Relaxed structures from a DFT study of Pd on Mo's site in free-standing monolayer 2H-MoSe2

They can include metastable forms and reference structures, such as a clean host or a free molecule. Learned potentials proposed many of the starting structures, and made any amorphous part.

A slab (Mo35PdSe72), relaxed in HSE06:
108
Lattice="19.6876 0 0 -9.8438 17.05 0 0 0 19" pbc="T T F"
Se 8.021 15.998 7.683
Se 6.515 13.21 7.822
Se 4.854 16.086 7.822
Se 6.547 1.894 7.924
Se 9.831 1.895 7.891
Se 13.11 1.897 7.868
Se 16.413 1.924 7.861
Se 4.915 4.722 7.924
Se 8.194 4.731 7.899
Se 11.478 4.737 7.882
Se 14.764 4.749 7.881
Se -1.632 4.781 7.894
Se 1.643 4.755 7.926
Se -3.281 7.588 7.888
Se 0.002 7.586 7.906
Se 3.279 7.576 7.902
Se 6.557 7.566 7.891
Se 9.842 7.571 7.882
Se 13.124 7.577 7.881
Se -4.913 10.414 7.888
Se -1.641 10.419 7.891
Se 1.631 10.413 7.886
Se 4.906 10.402 7.872
Se 8.198 10.404 7.867
Se 11.495 10.412 7.881
Se -6.52 13.247 7.895
Se 3.251 13.244 7.859
Se -3.274 13.258 7.906
Se -0.01 13.256 7.886
Se 9.873 13.252 7.862
Se -4.904 16.095 7.926
Se -1.644 16.102 7.902
Se 1.617 16.098 7.873
Se -0.017 1.909 8.03
Se 3.256 1.88 7.996
Se -8.199 16.081 8.031
Mo 8.161 14.171 9.426
Mo 6.509 17.032 9.425
Mo 9.845 -0.001 9.541
Mo 11.48 2.842 9.53
Mo 14.752 2.841 9.516
Mo -3.287 5.703 9.543
Mo 9.843 5.683 9.537
Mo 13.121 5.685 9.531
Mo -1.645 8.534 9.547
Mo 4.922 8.527 9.541
Mo 8.202 8.521 9.53
Mo 11.484 8.52 9.531
Mo 14.763 8.523 9.537
Mo 6.547 11.349 9.513
Mo -6.548 11.352 9.543
Mo -3.276 11.358 9.547
Mo -0.001 11.366 9.541
Mo 3.275 11.363 9.526
Mo 9.837 11.355 9.516
Mo 1.634 14.204 9.526
Mo 4.902 14.197 9.484
Mo 3.258 17.045 9.514
Mo 4.929 2.845 9.594
Mo 8.204 2.84 9.555
Mo 1.629 2.938 9.635
Mo 17.989 2.935 9.574
Mo 0.002 5.71 9.572
Mo 3.286 5.703 9.572
Mo 6.562 5.684 9.554
Mo 1.642 8.535 9.55
Mo 11.536 14.111 9.575
Mo -4.898 14.197 9.573
Mo -1.631 14.204 9.551
Mo -6.485 16.992 9.635
Mo -3.262 17.044 9.572
Pd 0.496 0.287 9.783
Se 8.286 16.15 10.969
Se 16.383 1.849 11.147
Se 6.558 13.272 11.132
Se 9.793 13.262 11.148
Se 4.929 16.093 11.132
Se 6.584 1.895 11.223
Se 9.856 1.894 11.192
Se 13.121 1.887 11.171
Se 8.212 4.741 11.198
Se 11.485 4.734 11.183
Se 14.755 4.728 11.178
Se -1.666 4.801 11.234
Se 4.933 4.755 11.223
Se -3.293 7.59 11.195
Se -0.004 7.611 11.208
Se 3.29 7.607 11.207
Se 6.568 7.588 11.192
Se 9.843 7.579 11.182
Se 13.119 7.574 11.184
Se -4.917 10.403 11.195
Se -1.636 10.422 11.198
Se 1.645 10.433 11.192
Se 4.92 10.429 11.181
Se 8.195 10.42 11.171
Se 11.472 10.413 11.178
Se -6.52 13.206 11.234
Se -3.254 13.241 11.209
Se 0.014 13.258 11.193
Se 3.287 13.264 11.165
Se -1.611 16.095 11.207
Se 1.648 16.096 11.182
Se 3.297 1.903 11.254
Se -0.025 2.085 11.317
Se 1.653 4.827 11.258
Se -8.052 15.985 11.317
Se -4.837 16.068 11.259

A slab (Mo35PdSe72, charge -1, net moment 1 μB), relaxed in r2SCAN+rVV10:
108
Lattice="19.822 0 0 -9.911 17.1663 0 0 0 19" pbc="T T F"
Se 8.107 16.126 7.681
Se 13.199 1.909 7.843
Se 16.521 1.941 7.834
Se 4.94 10.473 7.848
Se 8.254 10.476 7.843
Se 3.277 13.335 7.833
Se 6.568 13.304 7.797
Se 9.943 13.337 7.832
Se 1.629 16.206 7.847
Se 4.894 16.201 7.795
Se 6.587 1.905 7.904
Se 9.897 1.906 7.868
Se -1.644 4.818 7.867
Se 1.651 4.784 7.906
Se 4.944 4.751 7.905
Se 8.249 4.762 7.878
Se 11.558 4.77 7.86
Se 14.869 4.783 7.859
Se -3.301 7.643 7.864
Se 0.002 7.637 7.885
Se 3.3 7.626 7.88
Se 6.6 7.617 7.869
Se 9.91 7.624 7.859
Se 13.217 7.63 7.858
Se -4.942 10.485 7.863
Se -1.649 10.491 7.867
Se 1.643 10.484 7.862
Se 11.577 10.484 7.859
Se -6.56 13.333 7.868
Se -3.294 13.348 7.884
Se -0.009 13.345 7.861
Se -4.94 16.202 7.905
Se -1.656 16.209 7.879
Se -0.032 1.912 8.032
Se 3.269 1.887 7.983
Se -8.267 16.182 8.03
Mo 8.233 14.273 9.402
Mo 6.562 17.157 9.404
Mo 8.258 2.857 9.539
Mo 11.557 2.86 9.512
Mo 14.852 2.86 9.497
Mo -3.303 5.748 9.526
Mo 6.605 5.722 9.539
Mo 9.91 5.721 9.52
Mo 13.213 5.725 9.514
Mo -4.954 8.584 9.52
Mo -1.655 8.595 9.531
Mo 1.653 8.595 9.535
Mo 4.954 8.586 9.524
Mo 8.257 8.578 9.513
Mo 11.565 8.579 9.514
Mo -6.584 11.429 9.526
Mo -3.294 11.434 9.53
Mo 0.001 11.444 9.524
Mo 3.297 11.441 9.508
Mo 6.589 11.429 9.494
Mo 9.904 11.432 9.496
Mo -1.64 14.299 9.534
Mo 1.647 14.3 9.507
Mo 4.939 14.295 9.463
Mo 0.002 17.162 9.524
Mo 3.281 17.156 9.493
Mo 4.958 2.861 9.582
Mo 1.633 2.962 9.627
Mo 18.089 2.971 9.559
Mo 3.306 5.742 9.558
Mo 0.001 5.75 9.559
Mo 11.616 14.182 9.558
Mo -4.929 14.29 9.559
Mo -6.526 17.097 9.626
Mo -3.284 17.157 9.557
Pd 0.55 0.314 9.779
Se 8.371 16.28 10.94
Se 16.489 1.859 11.137
Se 6.613 13.371 11.113
Se 9.856 13.352 11.137
Se 4.972 16.206 11.115
Se 3.312 1.911 11.249
Se 6.627 1.905 11.215
Se 9.923 1.904 11.181
Se 13.212 1.897 11.157
Se -1.68 4.837 11.232
Se 4.964 4.785 11.215
Se 8.268 4.772 11.188
Se 11.566 4.766 11.171
Se 14.859 4.76 11.166
Se -3.313 7.645 11.186
Se 6.612 7.64 11.182
Se 9.911 7.632 11.171
Se 13.211 7.627 11.173
Se -0.004 7.665 11.199
Se 3.312 7.66 11.198
Se -4.946 10.474 11.186
Se -1.644 10.494 11.189
Se 1.658 10.506 11.182
Se 4.955 10.504 11.17
Se 8.251 10.493 11.158
Se 11.553 10.488 11.165
Se -6.562 13.292 11.229
Se -3.274 13.329 11.199
Se 0.017 13.348 11.182
Se 3.315 13.357 11.151
Se -1.62 16.202 11.197
Se 1.663 16.204 11.17
Se -0.038 2.106 11.318
Se 1.662 4.86 11.254
Se -8.101 16.079 11.319
Se -4.868 16.173 11.253

A slab (Mo35PdSe72, charge -1, net moment 3 μB), relaxed in r2SCAN+rVV10:
108
Lattice="19.822 0 0 -9.911 17.1663 0 0 0 19" pbc="T T F"
Se 8.069 16.103 7.69
Se 3.263 13.327 7.845
Se 6.539 13.294 7.805
Se 4.869 16.18 7.803
Se 6.605 1.909 7.904
Se 9.909 1.908 7.875
Se 13.216 1.906 7.856
Se 16.56 1.909 7.872
Se -1.636 4.817 7.871
Se 1.659 4.787 7.906
Se 4.956 4.764 7.904
Se 8.26 4.767 7.882
Se 11.567 4.769 7.868
Se 14.877 4.771 7.867
Se -3.301 7.639 7.873
Se 0.004 7.639 7.886
Se 3.302 7.629 7.882
Se 6.608 7.626 7.875
Se 9.915 7.631 7.868
Se 13.218 7.63 7.866
Se -4.946 10.487 7.872
Se -1.653 10.489 7.872
Se 1.638 10.482 7.867
Se 4.935 10.47 7.857
Se 8.259 10.49 7.856
Se 11.571 10.496 7.868
Se -6.558 13.34 7.873
Se -3.293 13.348 7.886
Se -0.013 13.343 7.867
Se 9.935 13.383 7.87
Se -4.934 16.208 7.906
Se -1.653 16.21 7.882
Se 1.624 16.204 7.857
Se -0.013 1.92 7.997
Se 3.301 1.905 7.96
Se -8.251 16.193 7.995
Mo 8.165 14.26 9.437
Mo 6.519 17.1 9.436
Mo 8.271 2.863 9.543
Mo 11.57 2.859 9.522
Mo 14.869 2.855 9.511
Mo -3.3 5.74 9.533
Mo 6.615 5.729 9.543
Mo 9.918 5.725 9.527
Mo 13.222 5.723 9.522
Mo -4.955 8.583 9.527
Mo -1.653 8.594 9.536
Mo 1.653 8.594 9.539
Mo 4.954 8.584 9.531
Mo 8.262 8.588 9.522
Mo 11.568 8.586 9.522
Mo -6.59 11.436 9.533
Mo -3.295 11.437 9.536
Mo -0.004 11.441 9.53
Mo 3.289 11.434 9.517
Mo 6.581 11.424 9.507
Mo 9.908 11.448 9.511
Mo -1.641 14.3 9.539
Mo 1.636 14.296 9.517
Mo 4.917 14.283 9.482
Mo 0 17.163 9.531
Mo 3.274 17.152 9.507
Mo 4.974 2.87 9.576
Mo -1.669 2.975 9.567
Mo 1.677 2.953 9.613
Mo 3.311 5.746 9.558
Mo 0.003 5.753 9.559
Mo -8.173 14.233 9.567
Mo -4.926 14.291 9.56
Mo -6.514 17.139 9.613
Mo -3.278 17.159 9.558
Pd 0.518 0.296 9.742
Se 8.29 16.23 10.988
Se 16.527 1.846 11.136
Se 6.573 13.346 11.149
Se 9.863 13.386 11.138
Se 3.335 1.924 11.245
Se 6.636 1.91 11.214
Se 9.93 1.907 11.188
Se 13.225 1.896 11.169
Se -1.667 4.84 11.236
Se 1.668 4.848 11.247
Se 4.973 4.791 11.214
Se 8.275 4.776 11.193
Se 11.573 4.767 11.178
Se 14.869 4.755 11.176
Se -3.311 7.642 11.19
Se 6.617 7.644 11.188
Se 9.916 7.637 11.179
Se 13.214 7.628 11.181
Se -0.001 7.663 11.204
Se 3.311 7.656 11.203
Se -4.948 10.477 11.19
Se -1.648 10.492 11.195
Se 1.65 10.499 11.19
Se 4.947 10.494 11.18
Se 8.255 10.503 11.169
Se 11.553 10.497 11.176
Se -6.553 13.302 11.234
Se -3.275 13.333 11.204
Se 0.008 13.344 11.19
Se 3.293 13.344 11.166
Se -4.877 16.185 11.247
Se -1.624 16.204 11.203
Se 1.651 16.202 11.18
Se 4.933 16.184 11.151
Se -0.016 2.077 11.307
Se -8.117 16.111 11.31

A slab (Mo35PdSe72, charge -1, net moment 5 μB), relaxed in r2SCAN+rVV10:
108
Lattice="19.822 0 0 -9.911 17.1663 0 0 0 19" pbc="T T F"
Se 6.612 1.907 7.845
Se 9.914 1.908 7.843
Se 13.219 1.901 7.847
Se 1.654 4.818 7.831
Se 4.958 4.772 7.845
Se 8.263 4.77 7.844
Se 11.567 4.767 7.847
Se 14.871 4.768 7.846
Se -1.654 4.864 7.793
Se -3.306 7.647 7.841
Se 3.305 7.639 7.84
Se 6.61 7.631 7.843
Se 9.913 7.633 7.847
Se 13.216 7.63 7.842
Se 0.004 7.661 7.84
Se -4.941 10.479 7.841
Se -1.646 10.493 7.837
Se 1.646 10.492 7.837
Se 4.943 10.478 7.843
Se 8.257 10.497 7.847
Se 11.566 10.494 7.846
Se -6.525 13.301 7.793
Se -3.274 13.338 7.84
Se -0.001 13.345 7.837
Se 3.273 13.333 7.843
Se 6.535 13.314 7.798
Se -4.911 16.189 7.831
Se -1.642 16.209 7.84
Se 1.635 16.207 7.843
Se 4.887 16.168 7.798
Se 3.301 1.906 7.859
Se 16.547 1.885 7.886
Se -0.031 2.007 7.855
Se 9.906 13.386 7.886
Se -8.188 16.135 7.855
Se 8.248 16.206 7.952
Mo 9.906 0 9.5
Pd 0.408 0.235 9.496
Mo 1.661 2.949 9.499
Mo 4.962 2.865 9.499
Mo 8.264 2.862 9.5
Mo 11.565 2.857 9.5
Mo 14.861 2.865 9.501
Mo -1.667 3.051 9.5
Mo -3.299 5.749 9.5
Mo 3.305 5.741 9.5
Mo 6.611 5.725 9.5
Mo 9.914 5.723 9.5
Mo 13.22 5.726 9.5
Mo -0.005 5.766 9.5
Mo -4.954 8.584 9.5
Mo -1.651 8.599 9.5
Mo 1.655 8.597 9.5
Mo 4.954 8.578 9.5
Mo 8.257 8.586 9.501
Mo 11.569 8.585 9.5
Mo -6.581 11.435 9.5
Mo -3.289 11.436 9.5
Mo -0.001 11.443 9.5
Mo 3.287 11.431 9.501
Mo 6.581 11.437 9.501
Mo 9.912 11.437 9.501
Mo -8.102 14.197 9.5
Mo 8.109 14.214 9.502
Mo -4.92 14.278 9.5
Mo -1.637 14.3 9.5
Mo 1.633 14.297 9.501
Mo 4.917 14.282 9.502
Mo -6.526 17.129 9.499
Mo 3.285 17.147 9.501
Mo 6.454 17.081 9.502
Mo -3.286 17.157 9.5
Se 3.301 1.905 11.139
Se 16.547 1.887 11.116
Se -0.031 2.004 11.142
Se 9.908 13.386 11.116
Se -8.191 16.137 11.141
Se 8.245 16.204 11.055
Se 6.611 1.907 11.154
Se 9.913 1.909 11.158
Se 13.219 1.902 11.155
Se 1.654 4.817 11.168
Se 4.958 4.771 11.154
Se 8.262 4.77 11.156
Se 11.567 4.768 11.154
Se 14.871 4.769 11.155
Se -1.654 4.864 11.207
Se -3.306 7.647 11.159
Se 3.305 7.638 11.16
Se 6.61 7.63 11.158
Se 9.913 7.633 11.154
Se 13.216 7.63 11.159
Se 0.004 7.66 11.16
Se -4.941 10.479 11.159
Se -1.646 10.493 11.163
Se 1.645 10.491 11.164
Se 4.942 10.477 11.159
Se 8.257 10.496 11.155
Se 11.566 10.494 11.155
Se -6.525 13.302 11.207
Se -3.275 13.338 11.16
Se -0.002 13.345 11.164
Se 3.273 13.333 11.159
Se 6.535 13.313 11.205
Se -4.911 16.189 11.168
Se -1.643 16.209 11.16
Se 1.634 16.207 11.159
Se 4.886 16.168 11.206

A slab (Mo35PdSe72, charge -1, net moment 1 μB), relaxed in HSE06:
108
Lattice="19.6876 0 0 -9.8438 17.05 0 0 0 19" pbc="T T F"
Se 8.033 16.013 7.682
Se 3.252 13.242 7.845
Se 6.517 13.216 7.812
Se 9.875 13.263 7.85
Se 4.844 16.086 7.798
Se 6.544 1.893 7.914
Se 9.828 1.895 7.877
Se 13.107 1.897 7.854
Se 16.409 1.931 7.856
Se 1.637 4.748 7.918
Se 4.91 4.72 7.916
Se 8.193 4.732 7.888
Se 11.479 4.74 7.87
Se -1.633 4.791 7.873
Se 14.768 4.754 7.871
Se -3.278 7.593 7.874
Se 0.004 7.585 7.897
Se 3.279 7.573 7.893
Se 6.557 7.568 7.881
Se 9.842 7.575 7.871
Se 13.126 7.581 7.869
Se -4.907 10.414 7.873
Se -1.636 10.418 7.876
Se 1.633 10.412 7.872
Se 4.909 10.403 7.862
Se 8.201 10.411 7.858
Se 11.497 10.417 7.869
Se -6.507 13.241 7.878
Se -3.266 13.254 7.891
Se -0.008 13.253 7.87
Se -4.894 16.089 7.914
Se -1.642 16.098 7.886
Se 1.612 16.095 7.855
Se 3.25 1.874 7.993
Se -8.18 16.071 8.026
Se -0.038 1.879 8.052
Mo 8.164 14.19 9.405
Mo 6.478 17.031 9.418
Mo 8.202 2.84 9.542
Mo 11.476 2.842 9.514
Mo 14.743 2.846 9.502
Mo -3.28 5.716 9.531
Mo 6.561 5.685 9.544
Mo 9.842 5.685 9.524
Mo 13.121 5.691 9.518
Mo -4.921 8.527 9.523
Mo -1.643 8.538 9.535
Mo 1.643 8.537 9.539
Mo 4.922 8.528 9.53
Mo 8.202 8.524 9.518
Mo 11.485 8.525 9.518
Mo -6.539 11.349 9.529
Mo -3.269 11.357 9.533
Mo 0.002 11.365 9.527
Mo 3.274 11.362 9.513
Mo 6.547 11.354 9.501
Mo 9.841 11.362 9.503
Mo -1.626 14.2 9.536
Mo 1.632 14.202 9.51
Mo 4.898 14.198 9.469
Mo 0 17.045 9.525
Mo 3.249 17.036 9.495
Mo 4.927 2.842 9.585
Mo 1.622 2.937 9.628
Mo 17.969 2.969 9.566
Mo 0.001 5.712 9.564
Mo 3.282 5.701 9.563
Mo -8.129 14.101 9.566
Mo -4.885 14.19 9.56
Mo -6.467 16.98 9.628
Mo -3.255 17.039 9.559
Pd 0.544 0.276 9.779
Se 8.288 16.176 10.946
Se 16.368 1.851 11.132
Se 3.287 13.265 11.149
Se 6.564 13.285 11.111
Se 9.788 13.28 11.129
Se 4.913 16.091 11.126
Se 3.292 1.898 11.243
Se 6.585 1.892 11.21
Se 9.855 1.892 11.176
Se 13.118 1.884 11.152
Se 8.212 4.741 11.184
Se 11.486 4.735 11.166
Se 14.757 4.732 11.161
Se -1.67 4.813 11.237
Se 1.648 4.822 11.25
Se 4.931 4.753 11.211
Se -3.291 7.597 11.183
Se -0.003 7.613 11.196
Se 3.29 7.607 11.195
Se 6.569 7.59 11.18
Se 9.844 7.582 11.169
Se 13.121 7.578 11.17
Se -4.91 10.403 11.182
Se -1.631 10.423 11.186
Se 1.647 10.434 11.18
Se 4.922 10.433 11.168
Se 8.198 10.428 11.157
Se 11.475 10.42 11.164
Se -6.504 13.196 11.225
Se -3.245 13.237 11.195
Se 0.017 13.256 11.178
Se -4.821 16.06 11.249
Se -1.605 16.091 11.193
Se 1.645 16.094 11.165
Se -0.044 2.07 11.297
Se -8.021 15.966 11.318

A slab (Mo35PdSe72, charge -1, net moment 3 μB), relaxed in HSE06:
108
Lattice="19.6876 0 0 -9.8438 17.05 0 0 0 19" pbc="T T F"
Se 8.007 15.991 7.708
Se 6.493 13.204 7.818
Se 4.834 16.069 7.815
Se 6.561 1.896 7.907
Se 9.842 1.895 7.881
Se 13.125 1.892 7.865
Se 16.445 1.893 7.885
Se 4.923 4.734 7.907
Se 8.203 4.736 7.887
Se 11.488 4.737 7.875
Se 14.775 4.738 7.874
Se -1.627 4.788 7.874
Se 1.648 4.762 7.907
Se -3.28 7.588 7.877
Se 0.003 7.59 7.89
Se 3.28 7.58 7.886
Se 6.562 7.575 7.881
Se 9.847 7.579 7.874
Se 13.127 7.578 7.872
Se -4.913 10.416 7.877
Se -1.642 10.419 7.876
Se 1.627 10.413 7.873
Se 4.901 10.4 7.864
Se 8.201 10.419 7.865
Se 11.491 10.424 7.874
Se -6.514 13.248 7.877
Se 3.241 13.237 7.854
Se -3.27 13.257 7.89
Se -0.013 13.253 7.873
Se 9.863 13.291 7.881
Se -4.896 16.096 7.907
Se -1.64 16.1 7.886
Se 1.612 16.094 7.864
Se -0.01 1.917 7.996
Se 3.281 1.894 7.963
Se -8.184 16.081 7.992
Mo 8.106 14.158 9.448
Mo 6.464 16.982 9.447
Mo 8.214 2.844 9.54
Mo 11.49 2.84 9.521
Mo 14.765 2.837 9.512
Mo -3.279 5.704 9.531
Mo 6.57 5.691 9.54
Mo 9.85 5.686 9.526
Mo 13.13 5.685 9.521
Mo -4.922 8.525 9.525
Mo -1.643 8.537 9.533
Mo 1.641 8.537 9.536
Mo 4.919 8.527 9.529
Mo 8.205 8.529 9.521
Mo 11.489 8.527 9.522
Mo 6.534 11.345 9.509
Mo -6.545 11.357 9.531
Mo -3.273 11.359 9.533
Mo -0.005 11.364 9.528
Mo 3.265 11.357 9.518
Mo 9.839 11.368 9.512
Mo -1.631 14.203 9.536
Mo 1.624 14.199 9.518
Mo 4.88 14.185 9.487
Mo -0.001 17.047 9.529
Mo 3.248 17.035 9.509
Mo 1.667 2.943 9.606
Mo 4.942 2.853 9.571
Mo -1.657 2.961 9.564
Mo 0.002 5.718 9.556
Mo 3.288 5.711 9.554
Mo -8.118 14.135 9.564
Mo -4.892 14.194 9.556
Mo -6.463 17.021 9.606
Mo -3.254 17.042 9.554
Pd 0.518 0.294 9.726
Se 8.209 16.108 11.003
Se 16.413 1.836 11.129
Se 6.523 13.25 11.148
Se 9.798 13.292 11.133
Se 3.313 1.912 11.229
Se 6.591 1.897 11.203
Se 9.86 1.894 11.18
Se 13.132 1.884 11.163
Se 8.217 4.744 11.184
Se 11.493 4.735 11.171
Se 14.767 4.725 11.168
Se -1.655 4.811 11.227
Se 1.656 4.82 11.236
Se 4.938 4.759 11.203
Se -3.289 7.592 11.181
Se -0.002 7.612 11.194
Se 3.288 7.606 11.193
Se 6.571 7.592 11.179
Se 9.847 7.584 11.171
Se 13.123 7.576 11.173
Se -4.914 10.406 11.181
Se -1.638 10.421 11.186
Se 1.637 10.428 11.182
Se 4.911 10.421 11.173
Se 8.197 10.429 11.163
Se 11.475 10.424 11.168
Se -6.508 13.212 11.224
Se -3.254 13.243 11.194
Se 0.005 13.254 11.182
Se 3.267 13.252 11.161
Se -4.841 16.074 11.236
Se -1.614 16.094 11.194
Se 1.635 16.092 11.173
Se 4.889 16.072 11.151
Se -0.014 2.065 11.288
Se -8.059 16.003 11.292

A slab (Mo35PdSe72, charge -1, net moment 1 μB), relaxed in HSE06:
108
Lattice="19.6876 0 0 -9.8438 17.05 0 0 0 19" pbc="T T F"
Se 8.042 16 7.681
Se 16.423 1.92 7.85
Se 3.25 13.244 7.845
Se 6.51 13.202 7.799
Se 4.859 16.084 7.812
Se 6.543 1.892 7.917
Se 9.832 1.894 7.881
Se 13.116 1.896 7.858
Se 4.912 4.72 7.915
Se 8.194 4.728 7.889
Se 11.482 4.736 7.871
Se 14.77 4.748 7.869
Se -1.63 4.795 7.878
Se 1.644 4.767 7.914
Se -3.278 7.594 7.873
Se 0.003 7.594 7.892
Se 3.278 7.579 7.887
Se 6.555 7.564 7.878
Se 9.845 7.571 7.87
Se 13.129 7.576 7.869
Se -4.906 10.414 7.874
Se -1.638 10.423 7.877
Se 1.63 10.416 7.871
Se 4.902 10.398 7.856
Se 8.196 10.402 7.855
Se 11.502 10.411 7.872
Se -6.511 13.24 7.874
Se 9.877 13.243 7.855
Se -3.273 13.26 7.897
Se -0.01 13.258 7.873
Se -4.912 16.094 7.918
Se -1.645 16.102 7.893
Se 1.62 16.098 7.862
Se -0.016 1.931 8.028
Se 3.248 1.877 7.994
Se -8.236 16.078 8.052
Mo 8.146 14.144 9.419
Mo 6.526 17.024 9.405
Mo 8.204 2.838 9.544
Mo 11.483 2.841 9.518
Mo 14.76 2.841 9.503
Mo -3.285 5.713 9.529
Mo 6.561 5.683 9.542
Mo 9.845 5.681 9.524
Mo 13.126 5.683 9.518
Mo -4.919 8.525 9.524
Mo -1.643 8.54 9.533
Mo 1.642 8.541 9.537
Mo 4.918 8.527 9.526
Mo 8.199 8.517 9.515
Mo 11.489 8.517 9.518
Mo 6.535 11.345 9.496
Mo 9.837 11.344 9.502
Mo -6.533 11.351 9.531
Mo -3.271 11.357 9.535
Mo 0 11.368 9.527
Mo 3.272 11.362 9.511
Mo -1.628 14.204 9.539
Mo 1.634 14.203 9.513
Mo 4.9 14.192 9.469
Mo 0.003 17.048 9.53
Mo 3.263 17.043 9.501
Mo 4.925 2.845 9.586
Mo -1.697 2.961 9.566
Mo 1.628 2.96 9.629
Mo 0.003 5.724 9.561
Mo 3.285 5.711 9.56
Mo 11.554 14.077 9.565
Mo -4.896 14.194 9.564
Mo -6.489 16.985 9.629
Mo -3.265 17.041 9.563
Pd 0.511 0.335 9.781
Se 8.313 16.141 10.943
Se 16.394 1.836 11.128
Se 9.787 13.249 11.133
Se 3.288 13.264 11.15
Se 6.549 13.26 11.126
Se 4.943 16.091 11.112
Se 3.289 1.902 11.243
Se 6.582 1.893 11.212
Se 9.858 1.893 11.18
Se 13.13 1.886 11.157
Se 8.212 4.741 11.185
Se 11.489 4.734 11.169
Se 14.762 4.727 11.164
Se -1.667 4.82 11.226
Se 4.931 4.756 11.211
Se -3.29 7.596 11.182
Se -0.002 7.621 11.196
Se 3.29 7.613 11.194
Se 6.566 7.588 11.177
Se 9.844 7.58 11.167
Se 13.123 7.573 11.17
Se -4.91 10.401 11.183
Se -1.633 10.425 11.186
Se 1.645 10.436 11.179
Se 4.917 10.427 11.166
Se 8.191 10.418 11.153
Se 11.477 10.413 11.162
Se -6.511 13.197 11.236
Se -3.252 13.241 11.196
Se 0.016 13.258 11.18
Se -1.611 16.095 11.195
Se 1.653 16.095 11.168
Se -0.028 2.122 11.319
Se 1.654 4.845 11.25
Se -8.072 15.976 11.298
Se -4.843 16.066 11.25

A slab (Mo35PdSe72, charge -2), relaxed in r2SCAN+rVV10:
108
Lattice="19.822 0 0 -9.911 17.1663 0 0 0 19" pbc="T T F"
Se 8.149 16.149 7.672
Se 13.199 1.907 7.843
Se 16.512 1.951 7.834
Se 4.942 10.481 7.841
Se 8.251 10.476 7.843
Se 3.288 13.343 7.831
Se 6.592 13.328 7.796
Se 9.945 13.323 7.834
Se 1.637 16.206 7.841
Se 4.927 16.21 7.796
Se 6.576 1.9 7.905
Se 9.892 1.904 7.864
Se 4.933 4.745 7.904
Se -1.644 4.813 7.865
Se 1.641 4.777 7.905
Se 8.242 4.759 7.875
Se 11.557 4.769 7.857
Se 14.87 4.786 7.862
Se -3.299 7.644 7.86
Se 0 7.636 7.883
Se 3.296 7.626 7.875
Se 6.595 7.615 7.864
Se 9.908 7.624 7.857
Se 13.217 7.631 7.856
Se -4.94 10.487 7.86
Se -1.648 10.493 7.861
Se 1.645 10.487 7.855
Se 11.581 10.484 7.862
Se -6.566 13.336 7.865
Se -3.298 13.349 7.883
Se -0.007 13.347 7.855
Se -4.955 16.199 7.905
Se -1.659 16.208 7.875
Se 3.253 1.878 7.992
Se -0.056 1.887 8.054
Se -8.308 16.175 8.055
Mo 16.478 0.026 9.415
Mo 8.263 14.256 9.415
Mo 8.252 2.854 9.535
Mo 11.552 2.858 9.508
Mo 14.848 2.861 9.499
Mo 6.597 5.719 9.535
Mo 9.906 5.719 9.516
Mo 13.211 5.727 9.511
Mo -3.295 5.755 9.524
Mo -4.951 8.586 9.516
Mo -1.655 8.599 9.526
Mo 1.652 8.599 9.528
Mo 4.95 8.59 9.517
Mo 8.252 8.575 9.508
Mo 11.565 8.577 9.511
Mo -6.574 11.435 9.525
Mo -3.292 11.434 9.526
Mo 0.003 11.446 9.516
Mo 3.298 11.443 9.5
Mo 6.585 11.438 9.49
Mo 9.902 11.427 9.499
Mo -1.639 14.297 9.528
Mo 1.648 14.301 9.5
Mo 4.953 14.303 9.459
Mo 3.287 17.15 9.49
Mo 0.003 17.159 9.517
Mo 4.947 2.857 9.583
Mo 1.626 2.97 9.635
Mo 18.053 2.977 9.562
Mo -0.003 5.749 9.559
Mo 3.297 5.744 9.554
Mo 11.603 14.147 9.562
Mo -4.934 14.289 9.559
Mo -6.526 17.089 9.635
Mo -3.289 17.149 9.554
Pd 0.558 0.324 9.807
Se 8.422 16.306 10.923
Se 3.321 13.361 11.142
Se 6.621 13.378 11.113
Se 4.986 16.211 11.113
Se 3.301 1.906 11.25
Se 6.621 1.899 11.21
Se 9.919 1.901 11.174
Se 13.205 1.893 11.152
Se 16.474 1.869 11.15
Se -1.683 4.839 11.236
Se 4.955 4.784 11.21
Se 8.262 4.77 11.181
Se 11.563 4.764 11.165
Se 14.859 4.767 11.161
Se -3.311 7.649 11.182
Se 6.606 7.639 11.174
Se 9.908 7.631 11.165
Se 13.212 7.628 11.169
Se -0.004 7.668 11.193
Se 3.309 7.664 11.191
Se -4.942 10.475 11.182
Se -1.641 10.497 11.183
Se 1.659 10.51 11.174
Se 4.954 10.508 11.163
Se 8.242 10.489 11.152
Se 11.558 10.484 11.162
Se -6.563 13.289 11.236
Se -3.273 13.329 11.193
Se 0.02 13.349 11.174
Se 9.856 13.331 11.151
Se -1.619 16.2 11.191
Se 1.666 16.202 11.163
Se -0.054 2.114 11.328
Se 1.657 4.866 11.257
Se -8.11 16.063 11.327
Se -4.869 16.168 11.257
